Relaxed structures: Fm-3m Al(111) on I-42d MgSiAs2(100)

19 cells of Al(111) on 2 of MgSiAs2(100), with [5-3-2] along [010]; the film is strained by +0.5% and −3.7% in the plane and +1.5% along its normal. The learned potential PET-MAD placed the film on the substrate, for up to three pairs of terminations. DFT then relaxed up to 6 Å on each side of the interface, with the rest of the substrate held and the rest of the film rigid, and the same atoms of each slab alone.

The interface (Al114As64Mg32Si32), relaxed in r2SCAN+rVV10:
242
Lattice="-11.8016 0 0 -5.9008 -10.6697 0 0 0 50.4" pbc="T T F"
Si -12.526 -4.29 6.748
Si -6.625 -4.29 6.748
As -15.646 -9.112 8.231
As -9.745 -9.112 8.231
As -12.595 -6.031 8.241
As -6.694 -6.031 8.241
Mg -11.393 -0.286 8.349
Mg -5.493 -0.286 8.349
As -10.845 -4.222 8.458
As -4.944 -4.222 8.458
As -7.612 -1.64 8.533
As -1.711 -1.64 8.533
Si -14.75 -10.617 9.784
Si -8.849 -10.617 9.784
Mg -11.616 -8.06 9.78
Mg -5.715 -8.06 9.78
Mg -14.696 -5.394 9.781
Mg -8.795 -5.394 9.781
Si -11.929 -2.713 9.971
Si -6.028 -2.713 9.971
As -10.355 -1.327 11.087
As -4.454 -1.327 11.087
As -13.451 -9.322 11.307
As -7.55 -9.322 11.307
As -13.145 -4.052 11.422
As -7.244 -4.052 11.422
As -10.311 -6.659 11.543
As -4.41 -6.659 11.543
Si -14.752 -8.002 12.817
Si -8.851 -8.002 12.817
Si -11.802 -5.335 12.817
Si -5.901 -5.335 12.817
Mg -8.851 -2.667 12.817
Mg -2.95 -2.667 12.817
Mg -5.901 0 12.817
Mg 0 0 12.817
As -13.277 -6.669 14.08
As -7.376 -6.669 14.08
As -16.015 -9.336 14.293
As -10.114 -9.336 14.293
As -10.539 -4.001 14.293
As -4.638 -4.001 14.293
As -7.376 -1.334 14.505
As -1.475 -1.334 14.505
Mg -11.802 -8.002 15.768
Mg -5.901 -8.002 15.768
Mg -8.851 -5.335 15.768
Mg -2.95 -5.335 15.768
Si -11.802 -2.667 15.768
Si -5.901 -2.667 15.768
Si -8.851 0 15.768
Si -2.95 0 15.768
As -10.326 -1.334 17.03
As -4.426 -1.334 17.03
As -13.49 -9.336 17.243
As -7.589 -9.336 17.243
As -13.064 -4.001 17.243
As -7.163 -4.001 17.243
As -10.326 -6.669 17.456
As -4.426 -6.669 17.456
Si -14.752 -8.002 18.718
Si -8.851 -8.002 18.718
Si -11.802 -5.335 18.718
Si -5.901 -5.335 18.718
Mg -8.851 -2.667 18.718
Mg -2.95 -2.667 18.718
Mg -5.901 0 18.718
Mg 0 0 18.718
As -13.277 -6.669 19.981
As -7.376 -6.669 19.981
As -16.015 -9.336 20.193
As -10.114 -9.336 20.193
As -10.539 -4.001 20.193
As -4.638 -4.001 20.193
As -7.376 -1.334 20.406
As -1.475 -1.334 20.406
Mg -11.802 -8.002 21.669
Mg -5.901 -8.002 21.669
Mg -8.851 -5.335 21.669
Mg -2.95 -5.335 21.669
Si -11.802 -2.667 21.669
Si -5.901 -2.667 21.669
Si -8.851 0 21.669
Si -2.95 0 21.669
As -10.326 -1.334 22.931
As -4.426 -1.334 22.931
As -13.49 -9.336 23.144
As -7.589 -9.336 23.144
As -13.064 -4.001 23.144
As -7.163 -4.001 23.144
As -10.326 -6.669 23.357
As -4.426 -6.669 23.357
Si -14.752 -8.002 24.619
Si -8.851 -8.002 24.619
Si -11.802 -5.335 24.619
Si -5.901 -5.335 24.619
Mg -8.851 -2.667 24.619
Mg -2.95 -2.667 24.619
Mg -5.901 0 24.619
Mg 0 0 24.619
As -7.301 -6.751 25.89
As -13.271 -6.687 25.876
As -15.994 -9.342 26.129
As -10.137 -9.274 26.1
As -4.652 -3.987 26.104
As -10.569 -3.942 26.096
As -7.414 -1.363 26.244
As -1.546 -1.286 26.244
Mg -8.771 -5.357 27.451
Mg -14.717 -5.321 27.533
Si -11.944 -2.622 27.544
Si -5.946 -2.628 27.542
Si -3.02 -0.008 27.537
Mg -11.789 -7.946 27.627
Si -8.828 -0.06 27.562
Mg -5.875 -8.095 27.688
As -10.455 -1.276 28.842
As -4.715 -1.044 28.805
As -12.914 -4.157 29.031
As -13.293 -9.581 29.054
As -7.631 -9.48 29.123
As -7.139 -3.904 29.146
As -4.418 -6.593 29.247
As -10.501 -6.317 29.204
Mg -9.812 -3.673 29.693
Mg -3.046 -2.698 29.751
Si -14.729 -8.126 30.239
Si -9.176 -8.008 30.151
Al -6.016 -5.436 30.892
Al -11.35 -0.573 31.188
Al -6.542 -2.646 31.446
Al -12.75 -10.525 31.483
Al -7.912 -10.02 31.729
Al -10.759 -5.929 31.773
Al -13.29 -4.739 31.767
Al -4.338 -1.01 31.934
Al -10.541 -8.954 32.008
Al -12.967 -7.56 32.004
Al -15.272 -9.586 32.149
Al -5.787 -8.294 32.126
Al -8.05 -6.945 32.058
Al -3.697 -6.438 32.112
Al -8.933 -1.555 32.141
Al -8.524 -4.307 32.199
Al -4.139 -3.798 32.166
Al -11.091 -3.192 32.224
Al -1.726 -1.998 32.179
Al -13.564 -9.251 34.317
Al -8.915 -8.7 34.339
Al -11.115 -10.362 34.368
Al -6.437 -9.821 34.379
Al -16.063 -8.133 34.421
Al -11.391 -7.54 34.359
Al -13.888 -6.434 34.387
Al -9.245 -5.879 34.367
Al -11.728 -4.779 34.406
Al -7.009 -4.159 34.41
Al -2.386 -3.63 34.397
Al -4.892 -2.453 34.391
Al -7.353 -1.358 34.383
Al -2.72 -0.794 34.401
Al -6.737 -6.981 34.451
Al -4.593 -5.302 34.463
Al -9.535 -3.073 34.469
Al -12.024 -1.905 34.485
Al -9.87 -0.267 34.474
Al -9.535 -10.18 36.747
Al -16.678 -9.618 36.747
Al -12.02 -9.057 36.747
Al -7.361 -8.495 36.747
Al -14.504 -7.934 36.747
Al -9.846 -7.372 36.747
Al -5.187 -6.811 36.747
Al -12.331 -6.249 36.747
Al -7.672 -5.688 36.747
Al -3.013 -5.126 36.747
Al -10.156 -4.564 36.747
Al -5.498 -4.003 36.747
Al -12.641 -3.441 36.747
Al -7.982 -2.88 36.747
Al -3.324 -2.318 36.747
Al -10.467 -1.757 36.747
Al -5.809 -1.195 36.747
Al -1.15 -0.634 36.747
Al -8.293 -0.072 36.747
Al -12.641 -10.555 39.078
Al -7.982 -9.993 39.078
Al -15.126 -9.431 39.078
Al -10.467 -8.87 39.078
Al -5.809 -8.308 39.078
Al -12.952 -7.747 39.078
Al -8.293 -7.185 39.078
Al -15.436 -6.623 39.078
Al -10.778 -6.062 39.078
Al -6.119 -5.5 39.078
Al -13.262 -4.939 39.078
Al -8.604 -4.377 39.078
Al -3.945 -3.816 39.078
Al -11.088 -3.254 39.078
Al -6.43 -2.693 39.078
Al -1.771 -2.131 39.078
Al -8.914 -1.569 39.078
Al -4.256 -1.008 39.078
Al -11.399 -0.446 39.078
Al -11.062 -10.356 41.405
Al -6.403 -9.794 41.405
Al -13.546 -9.233 41.405
Al -8.888 -8.671 41.405
Al -16.031 -8.11 41.405
Al -11.372 -7.548 41.405
Al -6.714 -6.987 41.405
Al -13.857 -6.425 41.405
Al -9.198 -5.863 41.405
Al -4.54 -5.302 41.405
Al -11.683 -4.74 41.405
Al -7.024 -4.179 41.405
Al -2.366 -3.617 41.405
Al -9.509 -3.056 41.405
Al -4.85 -2.494 41.405
Al -11.993 -1.933 41.405
Al -7.335 -1.371 41.405
Al -2.676 -0.809 41.405
Al -9.819 -0.248 41.405
Al -9.488 -10.165 43.748
Al -16.631 -9.603 43.748
Al -11.972 -9.041 43.748
Al -7.313 -8.48 43.748
Al -14.457 -7.918 43.748
Al -9.798 -7.357 43.748
Al -5.139 -6.795 43.748
Al -12.283 -6.234 43.748
Al -7.624 -5.672 43.748
Al -2.966 -5.111 43.748
Al -10.109 -4.549 43.748
Al -5.45 -3.988 43.748
Al -12.593 -3.426 43.748
Al -7.935 -2.864 43.748
Al -3.276 -2.303 43.748
Al -10.419 -1.741 43.748
Al -5.761 -1.18 43.748
Al -1.102 -0.618 43.748
Al -8.245 -0.057 43.748

The strained slab of Fm-3m Al(111) alone (Al114), relaxed in r2SCAN+rVV10:
114
Lattice="-11.8016 0 0 -5.9008 -10.6697 0 0 0 25.6" pbc="T T F"
Al -12.668 -10.511 6.94
Al -8.009 -9.95 6.941
Al -15.152 -9.388 6.941
Al -10.494 -8.827 6.94
Al -5.835 -8.265 6.941
Al -12.978 -7.703 6.941
Al -8.32 -7.142 6.941
Al -3.662 -6.58 6.941
Al -10.804 -6.019 6.941
Al -6.146 -5.457 6.94
Al -13.289 -4.896 6.941
Al -8.63 -4.334 6.941
Al -3.972 -3.773 6.94
Al -11.114 -3.211 6.941
Al -6.457 -2.649 6.941
Al -1.797 -2.088 6.94
Al -8.941 -1.526 6.939
Al -4.282 -0.965 6.941
Al -11.426 -0.403 6.94
Al -11.101 -10.333 9.31
Al -6.443 -9.771 9.31
Al -13.586 -9.21 9.31
Al -8.928 -8.649 9.31
Al -16.071 -8.087 9.31
Al -11.412 -7.525 9.31
Al -6.754 -6.964 9.31
Al -13.897 -6.402 9.31
Al -9.238 -5.841 9.31
Al -4.58 -5.279 9.31
Al -11.723 -4.718 9.31
Al -7.064 -4.156 9.31
Al -2.405 -3.594 9.31
Al -9.549 -3.033 9.31
Al -4.89 -2.471 9.31
Al -12.033 -1.91 9.31
Al -7.375 -1.348 9.31
Al -2.716 -0.786 9.31
Al -9.859 -0.225 9.31
Al -9.526 -10.149 11.634
Al -16.669 -9.587 11.634
Al -12.011 -9.026 11.634
Al -7.352 -8.464 11.634
Al -14.495 -7.903 11.634
Al -9.836 -7.341 11.634
Al -5.178 -6.78 11.634
Al -12.321 -6.218 11.634
Al -7.662 -5.657 11.634
Al -3.004 -5.095 11.634
Al -10.147 -4.533 11.634
Al -5.489 -3.972 11.634
Al -12.632 -3.41 11.634
Al -7.973 -2.849 11.634
Al -3.315 -2.287 11.634
Al -10.458 -1.726 11.634
Al -5.799 -1.164 11.634
Al -1.141 -0.602 11.634
Al -8.284 -0.041 11.634
Al -12.632 -10.523 13.966
Al -7.973 -9.962 13.966
Al -15.116 -9.4 13.966
Al -10.458 -8.839 13.966
Al -5.799 -8.277 13.966
Al -12.942 -7.715 13.966
Al -8.284 -7.154 13.966
Al -15.427 -6.592 13.966
Al -10.768 -6.031 13.966
Al -6.11 -5.469 13.966
Al -13.253 -4.908 13.966
Al -8.594 -4.346 13.966
Al -3.936 -3.785 13.966
Al -11.079 -3.223 13.966
Al -6.42 -2.662 13.966
Al -1.762 -2.1 13.966
Al -8.905 -1.538 13.966
Al -4.246 -0.977 13.966
Al -11.389 -0.415 13.966
Al -11.052 -10.325 16.293
Al -6.394 -9.763 16.293
Al -13.537 -9.202 16.293
Al -8.878 -8.64 16.293
Al -16.021 -8.079 16.293
Al -11.363 -7.517 16.293
Al -6.704 -6.956 16.293
Al -13.847 -6.394 16.293
Al -9.189 -5.832 16.293
Al -4.53 -5.271 16.293
Al -11.673 -4.709 16.293
Al -7.015 -4.148 16.293
Al -2.356 -3.586 16.293
Al -9.499 -3.025 16.293
Al -4.841 -2.463 16.293
Al -11.984 -1.901 16.293
Al -7.325 -1.34 16.293
Al -2.667 -0.778 16.293
Al -9.81 -0.217 16.293
Al -9.478 -10.134 18.636
Al -16.621 -9.572 18.636
Al -11.963 -9.01 18.636
Al -7.304 -8.449 18.636
Al -14.447 -7.887 18.636
Al -9.789 -7.326 18.636
Al -5.13 -6.764 18.636
Al -12.273 -6.203 18.636
Al -7.615 -5.641 18.636
Al -2.956 -5.08 18.636
Al -10.099 -4.518 18.636
Al -5.441 -3.956 18.636
Al -12.584 -3.395 18.636
Al -7.925 -2.833 18.636
Al -3.267 -2.272 18.636
Al -10.41 -1.71 18.636
Al -5.751 -1.149 18.636
Al -1.093 -0.587 18.636
Al -8.236 -0.025 18.636

The interface (Al114As64Mg32Si32), relaxed in r2SCAN+rVV10:
242
Lattice="-11.8016 0 0 -5.9008 -10.6697 0 0 0 50.4" pbc="T T F"
As -10.023 -3.092 6.778
As -4.122 -3.092 6.778
As -8.027 -1.505 7.032
As -2.126 -1.505 7.032
Si -11.822 -2.456 8.346
Si -5.922 -2.456 8.346
Si -15.15 -10.625 8.402
Si -9.249 -10.625 8.402
Mg -9.239 -4.81 8.539
Mg -3.338 -4.81 8.539
Mg -11.201 -8.868 8.72
Mg -5.3 -8.868 8.72
As -13.579 -9.343 9.69
As -7.679 -9.343 9.69
As -12.978 -4.078 9.687
As -7.077 -4.078 9.687
As -10.547 -1.243 9.91
As -4.646 -1.243 9.91
As -10.339 -6.702 9.976
As -4.439 -6.702 9.976
Si -14.719 -7.994 11.263
Si -8.818 -7.994 11.263
Si -11.809 -5.349 11.281
Si -5.909 -5.349 11.281
Mg -8.806 -2.692 11.267
Mg -2.905 -2.692 11.267
Mg -11.986 -10.506 11.432
Mg -6.085 -10.506 11.432
As -13.277 -6.669 12.556
As -7.376 -6.669 12.556
As -16.015 -9.336 12.768
As -10.114 -9.336 12.768
As -10.539 -4.001 12.768
As -4.638 -4.001 12.768
As -7.376 -1.334 12.981
As -1.475 -1.334 12.981
Mg -11.802 -8.002 14.243
Mg -5.901 -8.002 14.243
Mg -8.851 -5.335 14.243
Mg -2.95 -5.335 14.243
Si -11.802 -2.667 14.243
Si -5.901 -2.667 14.243
Si -8.851 0 14.243
Si -2.95 0 14.243
As -10.326 -1.334 15.506
As -4.426 -1.334 15.506
As -13.49 -9.336 15.719
As -7.589 -9.336 15.719
As -13.064 -4.001 15.719
As -7.163 -4.001 15.719
As -10.326 -6.669 15.931
As -4.426 -6.669 15.931
Si -14.752 -8.002 17.194
Si -8.851 -8.002 17.194
Si -11.802 -5.335 17.194
Si -5.901 -5.335 17.194
Mg -8.851 -2.667 17.194
Mg -2.95 -2.667 17.194
Mg -5.901 0 17.194
Mg 0 0 17.194
As -13.277 -6.669 18.456
As -7.376 -6.669 18.456
As -16.015 -9.336 18.669
As -10.114 -9.336 18.669
As -10.539 -4.001 18.669
As -4.638 -4.001 18.669
As -7.376 -1.334 18.882
As -1.475 -1.334 18.882
Mg -11.802 -8.002 20.144
Mg -5.901 -8.002 20.144
Mg -8.851 -5.335 20.144
Mg -2.95 -5.335 20.144
Si -11.802 -2.667 20.144
Si -5.901 -2.667 20.144
Si -8.851 0 20.144
Si -2.95 0 20.144
As -10.326 -1.334 21.407
As -4.426 -1.334 21.407
As -13.49 -9.336 21.619
As -7.589 -9.336 21.619
As -13.064 -4.001 21.619
As -7.163 -4.001 21.619
As -10.326 -6.669 21.832
As -4.426 -6.669 21.832
Si -14.752 -8.002 23.095
Si -8.851 -8.002 23.095
Si -11.802 -5.335 23.095
Si -5.901 -5.335 23.095
Mg -8.851 -2.667 23.095
Mg -2.95 -2.667 23.095
Mg -5.901 0 23.095
Mg 0 0 23.095
As -13.277 -6.669 24.357
As -7.376 -6.669 24.357
As -16.015 -9.336 24.57
As -10.114 -9.336 24.57
As -10.539 -4.001 24.57
As -4.638 -4.001 24.57
As -7.359 -1.363 24.797
As -1.486 -1.35 24.754
Mg -5.942 -8.056 26.023
Mg -11.794 -8.011 25.968
Mg -8.73 -5.182 26.01
Si -11.772 -2.616 26.024
Si -2.99 -0.072 26.025
Si -8.842 -0.016 26.037
Mg -14.638 -5.197 26.07
Si -5.894 -2.687 26.093
As -13.388 -9.391 27.442
As -4.421 -1.386 27.4
As -10.342 -1.312 27.353
As -7.596 -9.471 27.487
As -10.346 -6.544 27.487
As -4.466 -6.588 27.556
As -12.952 -3.84 27.629
As -7.172 -3.894 27.667
Si -8.983 -8.008 28.665
Si -14.747 -7.937 28.71
Si -5.829 -5.314 29.05
Si -11.535 -5.192 29.012
Mg -6.212 -0.317 29.109
Mg -9.111 -2.822 29.181
Mg -2.677 -2.386 29.215
Mg -0.149 -0.144 29.16
As -13.556 -6.257 29.919
As -7.239 -7.054 29.963
As -15.549 -9.729 30.06
As -10.478 -9.156 30.103
Al -10.429 -4.834 31.322
Al -5.653 -4.372 31.43
Al -1.374 -1.046 31.644
Al -6.014 -1.626 31.83
Al -8.444 -0.532 31.757
Al -9.695 -10.647 31.943
Al -3.24 -5.486 31.927
Al -8.182 -3.285 31.922
Al -3.54 -2.748 31.949
Al -10.673 -2.109 31.889
Al -7.976 -5.939 32.034
Al -16.983 -9.975 32.114
Al -12.279 -9.447 32.1
Al -7.563 -8.89 32.067
Al -14.739 -8.292 32.092
Al -10.059 -7.621 32.067
Al -5.401 -7.122 32.082
Al -12.498 -6.643 32.112
Al -12.81 -3.785 32.074
Al -9.122 -9.075 34.325
Al -6.952 -7.35 34.338
Al -14.097 -6.779 34.349
Al -7.26 -4.533 34.331
Al -2.608 -3.991 34.343
Al -9.769 -3.432 34.252
Al -5.102 -2.885 34.292
Al -12.23 -2.288 34.307
Al -7.565 -1.747 34.262
Al -2.905 -1.2 34.3
Al -10.049 -0.635 34.284
Al -5.386 -0.076 34.299
Al -6.653 -10.197 34.395
Al -13.802 -9.642 34.362
Al -16.262 -8.493 34.37
Al -11.592 -7.938 34.38
Al -9.44 -6.201 34.387
Al -4.788 -5.642 34.352
Al -11.9 -5.097 34.363
Al -8.211 -10.336 36.672
Al -15.355 -9.775 36.672
Al -10.696 -9.213 36.672
Al -6.037 -8.651 36.672
Al -13.181 -8.09 36.672
Al -8.522 -7.528 36.672
Al -3.864 -6.967 36.672
Al -11.007 -6.405 36.672
Al -6.348 -5.844 36.672
Al -13.491 -5.282 36.672
Al -8.833 -4.721 36.672
Al -4.174 -4.159 36.672
Al -11.317 -3.597 36.672
Al -6.659 -3.036 36.672
Al -2 -2.474 36.672
Al -9.143 -1.913 36.672
Al -4.485 -1.351 36.672
Al -11.628 -0.79 36.672
Al -6.969 -0.228 36.672
Al -9.764 -10.523 39.004
Al -16.907 -9.962 39.004
Al -12.249 -9.4 39.004
Al -7.59 -8.839 39.004
Al -14.733 -8.277 39.004
Al -10.075 -7.715 39.004
Al -5.416 -7.154 39.004
Al -12.559 -6.592 39.004
Al -7.901 -6.031 39.004
Al -3.242 -5.469 39.004
Al -10.386 -4.908 39.004
Al -5.727 -4.346 39.004
Al -12.87 -3.784 39.004
Al -8.211 -3.223 39.004
Al -3.553 -2.661 39.004
Al -10.696 -2.1 39.004
Al -6.037 -1.538 39.004
Al -1.379 -0.977 39.004
Al -8.522 -0.415 39.004
Al -6.685 -10.16 41.33
Al -13.828 -9.599 41.33
Al -9.17 -9.037 41.33
Al -16.313 -8.476 41.33
Al -11.654 -7.914 41.33
Al -6.996 -7.352 41.33
Al -14.139 -6.791 41.33
Al -9.48 -6.229 41.33
Al -4.822 -5.668 41.33
Al -11.965 -5.106 41.33
Al -7.306 -4.545 41.33
Al -2.648 -3.983 41.33
Al -9.791 -3.421 41.33
Al -5.132 -2.86 41.33
Al -12.275 -2.298 41.33
Al -7.617 -1.737 41.33
Al -2.958 -1.175 41.33
Al -10.101 -0.614 41.33
Al -5.443 -0.052 41.33
Al -8.259 -10.351 43.674
Al -15.402 -9.79 43.674
Al -10.744 -9.228 43.674
Al -6.085 -8.667 43.674
Al -13.228 -8.105 43.674
Al -8.57 -7.544 43.674
Al -3.911 -6.982 43.674
Al -11.054 -6.421 43.674
Al -6.396 -5.859 43.674
Al -13.539 -5.297 43.674
Al -8.88 -4.736 43.674
Al -4.222 -4.174 43.674
Al -11.365 -3.613 43.674
Al -6.707 -3.051 43.674
Al -2.048 -2.49 43.674
Al -9.191 -1.928 43.674
Al -4.532 -1.367 43.674
Al -11.676 -0.805 43.674
Al -7.017 -0.243 43.674
